Relaxed structures from a DFT study of Zn(hfac) adsorbed on Ru(0001)

They can include metastable forms and reference structures, such as a clean host or a free molecule. Learned potentials proposed many of the starting structures, and made any amorphous part.

A slab (C5F6HO2Ru100Zn), relaxed in rev-vdW-DF2 with the first 50 atoms held:
115
Lattice="13.5531 0 0 -6.7765 11.7373 0 0 0 25" pbc="T T F"
Ru 0 1.565 6
Ru 2.711 1.565 6
Ru 5.421 1.565 6
Ru 8.132 1.565 6
Ru 10.842 1.565 6
Ru -1.355 3.912 6
Ru 1.355 3.912 6
Ru 4.066 3.912 6
Ru 6.777 3.912 6
Ru 9.487 3.912 6
Ru -2.711 6.26 6
Ru 0 6.26 6
Ru 2.711 6.26 6
Ru 5.421 6.26 6
Ru 8.132 6.26 6
Ru -4.066 8.607 6
Ru -1.355 8.607 6
Ru 1.355 8.607 6
Ru 4.066 8.607 6
Ru 6.776 8.607 6
Ru -5.421 10.955 6
Ru -2.711 10.955 6
Ru 0 10.955 6
Ru 2.711 10.955 6
Ru 5.421 10.955 6
Ru 1.355 0.782 8.138
Ru 4.066 0.782 8.138
Ru 6.777 0.782 8.138
Ru 9.487 0.782 8.138
Ru 12.198 0.782 8.138
Ru 0 3.13 8.138
Ru 2.711 3.13 8.138
Ru 5.421 3.13 8.138
Ru 8.132 3.13 8.138
Ru 10.843 3.13 8.138
Ru -1.355 5.477 8.138
Ru 1.355 5.477 8.138
Ru 4.066 5.477 8.138
Ru 6.777 5.477 8.138
Ru 9.487 5.477 8.138
Ru -2.711 7.825 8.138
Ru 0 7.825 8.138
Ru 2.711 7.825 8.138
Ru 5.421 7.825 8.138
Ru 8.132 7.825 8.138
Ru -4.066 10.172 8.138
Ru -1.355 10.172 8.138
Ru 1.355 10.172 8.138
Ru 4.066 10.172 8.138
Ru 6.777 10.172 8.138
Ru 2.707 1.542 10.248
Ru 4.085 3.928 10.25
Ru -0.006 1.562 10.278
Ru 5.414 1.556 10.278
Ru 8.131 1.565 10.282
Ru 10.835 1.567 10.279
Ru -1.347 3.913 10.293
Ru 1.339 3.919 10.288
Ru 6.786 3.914 10.291
Ru 9.492 3.91 10.283
Ru -2.71 6.258 10.28
Ru -0.012 6.27 10.262
Ru 2.711 6.267 10.261
Ru 5.427 6.264 10.276
Ru 8.13 6.26 10.275
Ru -4.064 8.6 10.284
Ru -1.352 8.608 10.282
Ru 1.355 8.608 10.273
Ru 4.063 8.609 10.277
Ru 6.775 8.607 10.28
Ru -5.418 10.951 10.273
Ru -2.712 10.951 10.254
Ru -0.005 10.958 10.278
Ru 2.708 10.956 10.27
Ru 5.421 10.956 10.277
Ru 6.789 0.771 12.341
Ru 9.464 0.779 12.338
Ru 12.148 0.765 12.337
Ru 2.802 3.137 12.267
Ru 8.156 3.129 12.343
Ru 10.829 3.141 12.337
Ru 5.439 3.169 12.337
Ru -1.36 5.487 12.344
Ru 1.352 5.534 12.348
Ru 4.079 5.515 12.332
Ru 6.785 5.485 12.343
Ru 9.492 5.479 12.343
Ru -2.703 7.819 12.341
Ru -0.003 7.838 12.343
Ru 2.716 7.829 12.341
Ru 5.421 7.831 12.341
Ru 8.135 7.827 12.341
Ru -4.062 10.133 12.329
Ru 6.769 10.135 12.335
Ru -1.356 10.172 12.341
Ru 1.353 10.175 12.34
Ru 4.053 10.161 12.332
Ru 1.324 0.726 12.44
Ru 4.062 0.809 12.402
Ru 0.016 3.103 12.396
O 3.424 2.911 14.28
C 3.513 1.516 14.393
C 2.228 0.797 14.491
C 0.89 1.337 14.505
O 0.517 2.658 14.486
Zn 1.798 4.283 14.472
F 12.146 0.763 14.879
H -4.465 11.534 14.927
C -0.119 0.552 15.332
F 5.711 1.716 15.334
F 6.861 10.95 15.324
C 4.488 1.16 15.513
F -2.121 11.556 15.636
F -0.108 0.955 16.619
F 4.027 1.613 16.714

A slab (C5F6HO2Ru100Zn), relaxed in rev-vdW-DF2 with the first 50 atoms held:
115
Lattice="13.5531 0 0 -6.7765 11.7373 0 0 0 25" pbc="T T F"
Ru 0 1.565 6
Ru 2.711 1.565 6
Ru 5.421 1.565 6
Ru 8.132 1.565 6
Ru 10.842 1.565 6
Ru -1.355 3.912 6
Ru 1.355 3.912 6
Ru 4.066 3.912 6
Ru 6.777 3.912 6
Ru 9.487 3.912 6
Ru -2.711 6.26 6
Ru 0 6.26 6
Ru 2.711 6.26 6
Ru 5.421 6.26 6
Ru 8.132 6.26 6
Ru -4.066 8.607 6
Ru -1.355 8.607 6
Ru 1.355 8.607 6
Ru 4.066 8.607 6
Ru 6.776 8.607 6
Ru -5.421 10.955 6
Ru -2.711 10.955 6
Ru 0 10.955 6
Ru 2.711 10.955 6
Ru 5.421 10.955 6
Ru 1.355 0.782 8.138
Ru 4.066 0.782 8.138
Ru 6.777 0.782 8.138
Ru 9.487 0.782 8.138
Ru 12.198 0.782 8.138
Ru 0 3.13 8.138
Ru 2.711 3.13 8.138
Ru 5.421 3.13 8.138
Ru 8.132 3.13 8.138
Ru 10.843 3.13 8.138
Ru -1.355 5.477 8.138
Ru 1.355 5.477 8.138
Ru 4.066 5.477 8.138
Ru 6.777 5.477 8.138
Ru 9.487 5.477 8.138
Ru -2.711 7.825 8.138
Ru 0 7.825 8.138
Ru 2.711 7.825 8.138
Ru 5.421 7.825 8.138
Ru 8.132 7.825 8.138
Ru -4.066 10.172 8.138
Ru -1.355 10.172 8.138
Ru 1.355 10.172 8.138
Ru 4.066 10.172 8.138
Ru 6.777 10.172 8.138
Ru 2.708 1.546 10.244
Ru 1.344 3.906 10.249
Ru -0.002 1.572 10.281
Ru 5.42 1.565 10.279
Ru 8.133 1.566 10.275
Ru 10.841 1.566 10.277
Ru -1.354 3.902 10.285
Ru 4.074 3.913 10.262
Ru 6.781 3.913 10.285
Ru 9.486 3.91 10.281
Ru -2.713 6.261 10.271
Ru -0.011 6.266 10.282
Ru 2.717 6.271 10.258
Ru 5.418 6.258 10.296
Ru 8.126 6.258 10.279
Ru -4.069 8.606 10.28
Ru -1.362 8.614 10.261
Ru 1.359 8.615 10.263
Ru 4.069 8.608 10.28
Ru 6.774 8.605 10.28
Ru -5.426 10.943 10.285
Ru -2.707 10.952 10.281
Ru -0.002 10.956 10.273
Ru 2.709 10.96 10.277
Ru 5.42 10.957 10.283
Ru 1.354 0.737 12.325
Ru 4.072 0.763 12.335
Ru 6.777 0.783 12.341
Ru 9.482 0.779 12.343
Ru 12.191 0.77 12.344
Ru 2.732 3.111 12.305
Ru 5.447 3.116 12.342
Ru 8.137 3.128 12.344
Ru 10.831 3.131 12.347
Ru -1.4 5.474 12.332
Ru 1.417 5.476 12.322
Ru 6.789 5.478 12.343
Ru 9.484 5.48 12.338
Ru -2.716 7.826 12.342
Ru 5.424 7.83 12.348
Ru 8.131 7.823 12.343
Ru 2.713 7.875 12.338
Ru -4.062 10.17 12.342
Ru -1.355 10.17 12.34
Ru 1.357 10.178 12.34
Ru 4.067 10.18 12.342
Ru 6.771 10.165 12.344
Ru 0.011 3.118 12.426
Ru 4.016 5.501 12.379
Ru -0.001 7.861 12.351
O 2.473 5.076 14.144
C 2.413 3.686 14.319
Zn 0.024 6.442 14.399
C 1.063 3.071 14.534
H 1.126 1.993 14.728
F 4.695 3.659 15.095
C -0.052 3.671 15.175
F 12.55 1.439 15.401
F 11.169 3.139 15.399
C 3.424 3.249 15.377
F 3.46 1.899 15.516
O -0.242 4.893 15.52
C -1.138 2.742 15.762
F 3.116 3.769 16.592
F -1.075 2.791 17.109

A slab (C5F6HO2Ru100Zn), relaxed in rev-vdW-DF2 with the first 50 atoms held:
115
Lattice="13.5531 0 0 -6.7765 11.7373 0 0 0 25" pbc="T T F"
Ru 0 1.565 6
Ru 2.711 1.565 6
Ru 5.421 1.565 6
Ru 8.132 1.565 6
Ru 10.842 1.565 6
Ru -1.355 3.912 6
Ru 1.355 3.912 6
Ru 4.066 3.912 6
Ru 6.777 3.912 6
Ru 9.487 3.912 6
Ru -2.711 6.26 6
Ru 0 6.26 6
Ru 2.711 6.26 6
Ru 5.421 6.26 6
Ru 8.132 6.26 6
Ru -4.066 8.607 6
Ru -1.355 8.607 6
Ru 1.355 8.607 6
Ru 4.066 8.607 6
Ru 6.776 8.607 6
Ru -5.421 10.955 6
Ru -2.711 10.955 6
Ru 0 10.955 6
Ru 2.711 10.955 6
Ru 5.421 10.955 6
Ru 1.355 0.782 8.138
Ru 4.066 0.782 8.138
Ru 6.777 0.782 8.138
Ru 9.487 0.782 8.138
Ru 12.198 0.782 8.138
Ru 0 3.13 8.138
Ru 2.711 3.13 8.138
Ru 5.421 3.13 8.138
Ru 8.132 3.13 8.138
Ru 10.843 3.13 8.138
Ru -1.355 5.477 8.138
Ru 1.355 5.477 8.138
Ru 4.066 5.477 8.138
Ru 6.777 5.477 8.138
Ru 9.487 5.477 8.138
Ru -2.711 7.825 8.138
Ru 0 7.825 8.138
Ru 2.711 7.825 8.138
Ru 5.421 7.825 8.138
Ru 8.132 7.825 8.138
Ru -4.066 10.172 8.138
Ru -1.355 10.172 8.138
Ru 1.355 10.172 8.138
Ru 4.066 10.172 8.138
Ru 6.777 10.172 8.138
Ru 1.354 8.62 10.247
Ru -0.001 1.559 10.269
Ru 2.713 1.558 10.269
Ru 5.422 1.564 10.273
Ru 8.132 1.569 10.275
Ru 10.84 1.564 10.272
Ru -1.368 3.919 10.284
Ru 1.354 3.914 10.278
Ru 4.078 3.917 10.284
Ru 6.779 3.909 10.276
Ru 9.483 3.91 10.275
Ru 5.422 6.249 10.283
Ru -2.713 6.25 10.282
Ru 0.004 6.26 10.268
Ru 2.706 6.259 10.269
Ru 8.131 6.254 10.283
Ru -4.074 8.605 10.284
Ru -1.364 8.606 10.272
Ru 4.071 8.605 10.271
Ru 6.783 8.606 10.284
Ru -5.422 10.939 10.268
Ru -2.706 10.949 10.274
Ru 5.416 10.949 10.274
Ru -0.005 10.958 10.268
Ru 2.714 10.958 10.268
Ru 1.358 0.712 12.341
Ru 4.068 0.774 12.341
Ru 6.774 0.785 12.336
Ru 9.491 0.784 12.335
Ru 12.197 0.773 12.339
Ru -0.048 3.086 12.334
Ru 2.759 3.083 12.335
Ru 5.438 3.112 12.343
Ru 8.133 3.123 12.346
Ru 10.829 3.113 12.339
Ru 6.775 5.467 12.339
Ru 9.49 5.468 12.34
Ru -2.743 7.834 12.337
Ru 5.454 7.831 12.336
Ru 8.132 7.806 12.343
Ru -4.058 10.165 12.336
Ru -1.354 10.183 12.336
Ru 1.356 10.216 12.321
Ru 4.063 10.182 12.337
Ru 6.768 10.167 12.336
Ru 1.36 5.404 12.445
Ru -1.327 5.46 12.368
Ru 4.039 5.46 12.368
Ru -0.021 7.885 12.384
Ru 2.725 7.884 12.382
O -0.054 5.681 14.095
O 2.767 5.685 14.097
C 0.044 7.046 14.341
C 2.664 7.05 14.34
Zn 1.349 2.287 14.393
C 1.353 7.678 14.439
H 1.352 8.639 14.958
F -2.245 7.206 15.069
F 4.954 7.218 15.064
C -0.955 7.5 15.402
C 3.664 7.511 15.398
F -0.893 8.834 15.626
F 3.6 8.846 15.616
F -0.715 6.878 16.582
F 3.427 6.894 16.581

A slab (C5F6HO2Ru100Zn), relaxed in rev-vdW-DF2 with the first 50 atoms held:
115
Lattice="13.5531 0 0 -6.7765 11.7373 0 0 0 25" pbc="T T F"
Ru 0 1.565 6
Ru 2.711 1.565 6
Ru 5.421 1.565 6
Ru 8.132 1.565 6
Ru 10.842 1.565 6
Ru -1.355 3.912 6
Ru 1.355 3.912 6
Ru 4.066 3.912 6
Ru 6.777 3.912 6
Ru 9.487 3.912 6
Ru -2.711 6.26 6
Ru 0 6.26 6
Ru 2.711 6.26 6
Ru 5.421 6.26 6
Ru 8.132 6.26 6
Ru -4.066 8.607 6
Ru -1.355 8.607 6
Ru 1.355 8.607 6
Ru 4.066 8.607 6
Ru 6.776 8.607 6
Ru -5.421 10.955 6
Ru -2.711 10.955 6
Ru 0 10.955 6
Ru 2.711 10.955 6
Ru 5.421 10.955 6
Ru 1.355 0.782 8.138
Ru 4.066 0.782 8.138
Ru 6.777 0.782 8.138
Ru 9.487 0.782 8.138
Ru 12.198 0.782 8.138
Ru 0 3.13 8.138
Ru 2.711 3.13 8.138
Ru 5.421 3.13 8.138
Ru 8.132 3.13 8.138
Ru 10.843 3.13 8.138
Ru -1.355 5.477 8.138
Ru 1.355 5.477 8.138
Ru 4.066 5.477 8.138
Ru 6.777 5.477 8.138
Ru 9.487 5.477 8.138
Ru -2.711 7.825 8.138
Ru 0 7.825 8.138
Ru 2.711 7.825 8.138
Ru 5.421 7.825 8.138
Ru 8.132 7.825 8.138
Ru -4.066 10.172 8.138
Ru -1.355 10.172 8.138
Ru 1.355 10.172 8.138
Ru 4.066 10.172 8.138
Ru 6.777 10.172 8.138
Ru 2.684 1.566 10.245
Ru -0.001 1.563 10.268
Ru 5.443 1.57 10.261
Ru 8.146 1.568 10.251
Ru 10.847 1.564 10.278
Ru -1.354 3.915 10.282
Ru 1.353 3.916 10.286
Ru 4.065 3.919 10.282
Ru 6.776 3.914 10.277
Ru 9.488 3.918 10.279
Ru -2.708 6.247 10.28
Ru 0.001 6.266 10.279
Ru 2.715 6.263 10.276
Ru 5.416 6.26 10.274
Ru 8.131 6.261 10.277
Ru -4.066 8.598 10.274
Ru -1.354 8.612 10.287
Ru 1.356 8.609 10.282
Ru 4.063 8.605 10.274
Ru 6.78 8.609 10.275
Ru -2.713 10.944 10.274
Ru -0.004 10.945 10.295
Ru -5.435 10.951 10.256
Ru 2.706 10.955 10.279
Ru 5.419 10.957 10.28
Ru 6.823 0.802 12.349
Ru 9.499 0.785 12.336
Ru 12.196 0.781 12.342
Ru 4.034 0.86 12.262
Ru -0.013 3.142 12.337
Ru 8.139 3.136 12.338
Ru 10.845 3.128 12.339
Ru 2.698 3.153 12.335
Ru 5.456 3.152 12.335
Ru -1.338 5.454 12.337
Ru 1.354 5.497 12.343
Ru 4.069 5.484 12.344
Ru 6.776 5.483 12.339
Ru 9.482 5.457 12.335
Ru -2.703 7.774 12.333
Ru 0.018 7.816 12.337
Ru 2.713 7.826 12.346
Ru 5.424 7.827 12.338
Ru 8.102 7.802 12.335
Ru 4.062 10.168 12.34
Ru 6.734 10.168 12.334
Ru 1.373 0.766 12.407
Ru -4.061 10.12 12.432
Ru -1.372 10.176 12.399
Ru 1.375 10.167 12.352
O 3.574 1.286 14.278
C 2.314 0.678 14.391
Zn 5.559 0.532 14.486
C -3.326 10.047 14.498
O -1.987 10.364 14.502
C -4.454 10.947 14.498
F -2.71 7.758 14.868
H -5.367 10.528 14.931
F 1.408 2.698 15.314
F -4.792 8.301 15.306
C -3.524 8.779 15.32
C 1.523 1.361 15.505
F 0.273 0.85 15.632
F -3.184 8.981 16.608
F 2.144 1.192 16.707
